Relaxed structures from a DFT study of Hf(HCl)(NH2)Cl3 adsorbed on Hf/N-terminated HfN(100)

They can include metastable forms and reference structures, such as a clean host or a free molecule. Learned potentials proposed many of the starting structures, and made any amorphous part.

A slab (Cl4H3Hf41N41), relaxed in rev-vdW-DF2 with the first 40 atoms held:
89
Lattice="10.1277 0 0 0 10.1277 0 0 0 25" pbc="T T F"
N 0.01 0 6
Hf 5.074 0 6
N 3.048 1.013 6
Hf 8.112 1.013 6
Hf 1.023 2.026 6
N 6.087 2.026 6
Hf 4.061 3.038 6
N 9.125 3.038 6
N 2.035 4.051 6
Hf 7.099 4.051 6
Hf 0.01 5.064 6
N 5.074 5.064 6
Hf 3.048 6.077 6
N 8.112 6.077 6
N 1.023 7.089 6
Hf 6.087 7.089 6
N 4.061 8.102 6
Hf 9.125 8.102 6
Hf 2.035 9.115 6
N 7.099 9.115 6
Hf 0.01 0 8.265
N 5.074 0 8.265
Hf 3.048 1.013 8.265
N 8.112 1.013 8.265
N 1.023 2.026 8.265
Hf 6.087 2.026 8.265
N 4.061 3.038 8.265
Hf 9.125 3.038 8.265
Hf 2.035 4.051 8.265
N 7.099 4.051 8.265
N 0.01 5.064 8.265
Hf 5.074 5.064 8.265
N 3.048 6.077 8.265
Hf 8.112 6.077 8.265
Hf 1.023 7.089 8.265
N 6.087 7.089 8.265
Hf 4.061 8.102 8.265
N 9.125 8.102 8.265
N 2.035 9.115 8.265
Hf 7.099 9.115 8.265
Hf 8.105 1 10.512
Hf 1.025 2.025 10.523
Hf 4.07 3.049 10.512
Hf 7.092 4.08 10.519
Hf 10.124 5.074 10.515
Hf 3.081 6.089 10.523
Hf 9.095 8.094 10.52
Hf 2.051 9.105 10.516
Hf 5.078 10.092 10.522
N 3.058 1.011 10.559
N 6.087 2.023 10.567
N 9.117 3.038 10.562
N 2.036 4.061 10.559
N 5.077 5.063 10.566
N 8.113 6.079 10.563
N 1.024 7.089 10.564
N 4.056 8.101 10.553
N 7.098 9.116 10.565
N 0.01 10.119 10.561
Hf 6.087 7.09 10.673
Hf 0.019 0.009 12.697
Hf 3.037 1.022 12.694
Hf 6.088 2.022 12.695
Hf 9.137 3.032 12.697
Hf 2.031 4.041 12.696
Hf 1.019 7.088 12.695
N 5.062 0.027 12.803
N 8.125 1.037 12.791
N 4.054 3.012 12.793
N 7.112 4.016 12.792
N 0.042 5.05 12.794
Hf 5.062 5.03 12.824
N 3.02 6.067 12.806
Hf 8.148 6.057 12.832
N 9.159 8.113 12.793
N 2.016 9.122 12.811
Hf 7.12 9.139 12.831
N 1.023 2.026 12.853
N 6.083 7.089 12.884
Hf 4.035 8.116 12.86
Hf 6.106 7.089 15.021
N 4.137 8.063 15.127
Cl 8.344 5.959 15.438
Cl 7.151 9.332 15.439
Cl 4.938 4.89 15.451
H 3.385 7.519 15.562
H 4.125 8.992 15.563
H 5.519 5.841 17.906
Cl 5.99 7.054 17.914

A slab (Cl4H3Hf41N41), relaxed in rev-vdW-DF2 with the first 40 atoms held:
89
Lattice="10.1277 0 0 0 10.1277 0 0 0 25" pbc="T T F"
N 0.01 0 6
Hf 5.074 0 6
N 3.048 1.013 6
Hf 8.112 1.013 6
Hf 1.023 2.026 6
N 6.087 2.026 6
Hf 4.061 3.038 6
N 9.125 3.038 6
N 2.035 4.051 6
Hf 7.099 4.051 6
Hf 0.01 5.064 6
N 5.074 5.064 6
Hf 3.048 6.077 6
N 8.112 6.077 6
N 1.023 7.089 6
Hf 6.087 7.089 6
N 4.061 8.102 6
Hf 9.125 8.102 6
Hf 2.035 9.115 6
N 7.099 9.115 6
Hf 0.01 0 8.265
N 5.074 0 8.265
Hf 3.048 1.013 8.265
N 8.112 1.013 8.265
N 1.023 2.026 8.265
Hf 6.087 2.026 8.265
N 4.061 3.038 8.265
Hf 9.125 3.038 8.265
Hf 2.035 4.051 8.265
N 7.099 4.051 8.265
N 0.01 5.064 8.265
Hf 5.074 5.064 8.265
N 3.048 6.077 8.265
Hf 8.112 6.077 8.265
Hf 1.023 7.089 8.265
N 6.087 7.089 8.265
Hf 4.061 8.102 8.265
N 9.125 8.102 8.265
N 2.035 9.115 8.265
Hf 7.099 9.115 8.265
Hf 5.066 0.028 10.525
Hf 8.101 1.022 10.521
Hf 1.051 2.033 10.524
Hf 7.071 4.043 10.526
Hf 0.022 5.055 10.523
Hf 3.056 6.049 10.525
Hf 6.078 7.077 10.522
Hf 9.125 8.102 10.522
Hf 2.044 9.127 10.523
N 0.011 0.008 10.559
N 3.052 1.016 10.569
N 6.084 2.028 10.569
Hf 4.061 3.039 10.577
N 9.125 3.039 10.563
N 2.038 4.048 10.569
N 5.071 5.062 10.569
N 8.112 6.068 10.561
N 1.031 7.089 10.56
N 4.061 8.102 10.564
N 7.091 9.116 10.56
Hf 9.127 3.036 12.705
Hf 8.115 6.08 12.703
Hf 1.018 7.093 12.703
Hf 4.061 8.102 12.704
Hf 7.104 9.111 12.702
Hf 0.005 10.126 12.703
Hf 3.038 0.992 12.822
N 8.13 1.005 12.801
N 1.008 2.019 12.789
Hf 6.108 2.016 12.822
Hf 2.015 4.063 12.821
N 7.116 4.058 12.795
Hf 5.085 5.084 12.822
N 10.12 5.071 12.807
N 3.041 6.093 12.793
N 6.094 7.107 12.806
N 9.124 8.102 12.849
N 2.029 9.098 12.808
N 5.081 10.111 12.793
N 4.062 3.038 12.926
Cl 2.943 0.801 15.402
Cl 6.295 1.91 15.402
Cl 1.826 4.171 15.401
Cl 5.189 5.28 15.401
H 9.293 1.503 15.675
H 10.032 1.666 15.655
Hf 4.061 3.044 15.875
N 4.058 3.043 17.68
H 4.056 3.043 18.697
